Relaxed crystal structures

Ba3GeO4 (Pnma), relaxed in r2SCAN:
{"group": "Pnma", "cell": {"a": 10.834, "b": 7.732, "c": 7.543}, "sites": [["Ba", "4a", 0, 0, 0], ["Ba", "4b", 0, 0, 0.5], ["Ba", "4c", 0.2498, 0.25, 0.753], ["Ge", "4c", 0.2578, 0.25, 0.2688], ["O", "4c", 0.4297, 0.25, 0.2394], ["O", "8d", 0.2458, 0.066, 0.4302], ["O", "4c", -0.0003, 0.25, 0.7527]]}

Sn3SbTe2 (Pnma), relaxed in r2SCAN:
{"group": "Pnma", "cell": {"a": 8.957, "b": 6.205, "c": 13.396}, "sites": [["Sn", "4c", 0.1028, 0.25, 0.0809], ["Sn", "4c", 0.1199, 0.25, 0.748], ["Sn", "4c", 0.1337, 0.25, 0.4217], ["Sb", "4c", 0.3732, 0.25, 0.5858], ["Te", "4c", 0.3741, 0.25, 0.2517], ["Te", "4c", 0.3768, 0.25, 0.9152]]}
